Relaxed surfaces of Ni3GeSb (Pnma)

Miller indices refer to the conventional cell with roughly a = 6.7 Å, b = 5.2 Å, c = 8.0 Å. A slab's termination, or an adsorbate's site, needn't be the most stable one. Unless it was free, the lattice is the bulk crystal's, which may come from another functional.

A (001) slab (4 Ge, 12 Ni and 4 Sb atoms), relaxed in RPBE:
20
Lattice="5.2583 0 0 0 6.805 0 0 0 20.7983" pbc="T T F"
Sb 1.315 0.426 7.072
Ni 3.944 0.671 7.265
Ge 3.944 3.05 7.558
Ni 2.709 5.105 7.647
Ni 5.179 5.105 7.647
Ge 1.315 3.794 9.017
Ni 0.023 1.709 9.191
Ni 2.606 1.709 9.191
Ni 1.315 6.214 9.622
Sb 3.944 6.243 9.623
Ni 1.315 2.811 11.176
Sb 3.944 2.841 11.175
Ni 0.023 5.112 11.607
Ni 2.606 5.112 11.607
Ge 1.315 0.391 11.781
Ni 2.709 1.702 13.151
Ni 5.179 1.702 13.151
Ge 3.944 6.453 13.24
Ni 3.944 4.073 13.533
Sb 1.315 3.829 13.727

A (001) slab with H added as an adsorbate (4 Ge, 1 H, 12 Ni and 4 Sb atoms), relaxed in RPBE with the first 10 atoms held:
21
Lattice="5.2583 0 0 0 6.805 0 0 0 20.7983" pbc="T T F"
Sb 1.315 0.426 5.822
Ni 3.944 0.671 6.015
Ge 3.944 3.05 6.308
Ni 2.709 5.105 6.397
Ni 5.179 5.105 6.397
Ge 1.315 3.794 7.767
Ni 0.023 1.709 7.941
Ni 2.606 1.709 7.941
Ni 1.315 6.214 8.372
Sb 3.944 6.243 8.373
Ni 1.315 2.866 9.946
Sb 3.944 2.831 10.014
Ge 1.315 0.468 10.447
Ni 0.021 5.177 10.391
Ni 2.608 5.177 10.391
Ni 2.634 1.669 12.046
Ni 5.254 1.669 12.046
Ge 3.944 6.472 12.037
Ni 3.944 4.108 12.301
Sb 1.315 3.936 12.49
H 1.315 1.197 12.933

A (001) slab with H added as an adsorbate (4 Ge, 1 H, 12 Ni and 4 Sb atoms), relaxed in RPBE with the first 10 atoms held:
21
Lattice="5.2583 0 0 0 6.805 0 0 0 20.7983" pbc="T T F"
Sb 1.315 0.426 5.822
Ni 3.944 0.671 6.015
Ge 3.944 3.05 6.308
Ni 2.709 5.105 6.397
Ni 5.179 5.105 6.397
Ge 1.315 3.794 7.767
Ni 0.023 1.709 7.941
Ni 2.606 1.709 7.941
Ni 1.315 6.214 8.372
Sb 3.944 6.243 8.373
Ni 1.315 2.785 9.948
Sb 3.944 2.826 9.901
Ni 0.017 5.094 10.344
Ni 2.612 5.094 10.344
Ge 1.315 0.373 10.567
Ni 2.703 1.725 11.954
Ni 5.184 1.725 11.954
Ge 3.944 6.438 11.96
Ni 3.944 4.043 12.315
Sb 1.315 3.926 12.437
H 3.944 2.451 12.932

A (001) slab with S added as an adsorbate (4 Ge, 12 Ni, 1 S and 4 Sb atoms), relaxed in RPBE with the first 10 atoms held:
21
Lattice="5.2583 0 0 0 6.805 0 0 0 20.7983" pbc="T T F"
Sb 1.315 0.426 5.822
Ni 3.944 0.671 6.015
Ge 3.944 3.05 6.308
Ni 2.709 5.105 6.397
Ni 5.179 5.105 6.397
Ge 1.315 3.794 7.767
Ni 0.023 1.709 7.941
Ni 2.606 1.709 7.941
Ni 1.315 6.214 8.372
Sb 3.944 6.243 8.373
Ni 1.315 2.77 9.966
Sb 3.944 2.798 9.96
Ni 0.013 5.093 10.32
Ni 2.616 5.092 10.32
Ge 1.315 0.388 10.551
Ge 3.943 6.451 11.903
Ni 2.668 1.719 12.032
Ni 5.219 1.719 12.032
Sb 1.314 3.999 12.433
Ni 3.944 4.117 12.355
S 3.944 2.383 13.747

A (001) slab with S added as an adsorbate (4 Ge, 12 Ni, 1 S and 4 Sb atoms), relaxed in RPBE with the first 10 atoms held:
21
Lattice="5.2583 0 0 0 6.805 0 0 0 20.7983" pbc="T T F"
Sb 1.315 0.426 5.822
Ni 3.944 0.671 6.015
Ge 3.944 3.05 6.308
Ni 2.709 5.105 6.397
Ni 5.179 5.105 6.397
Ge 1.315 3.794 7.767
Ni 0.023 1.709 7.941
Ni 2.606 1.709 7.941
Ni 1.315 6.214 8.372
Sb 3.944 6.243 8.373
Sb 3.944 2.859 9.914
Ni 1.315 2.845 9.997
Ni 0.025 5.158 10.399
Ni 2.604 5.158 10.399
Ge 1.315 0.448 10.491
Ni 2.652 1.793 11.949
Ni 5.235 1.793 11.949
Ge 3.944 6.432 11.995
Ni 3.944 4.086 12.315
Sb 1.315 3.986 12.505
S 3.944 1.19 13.676
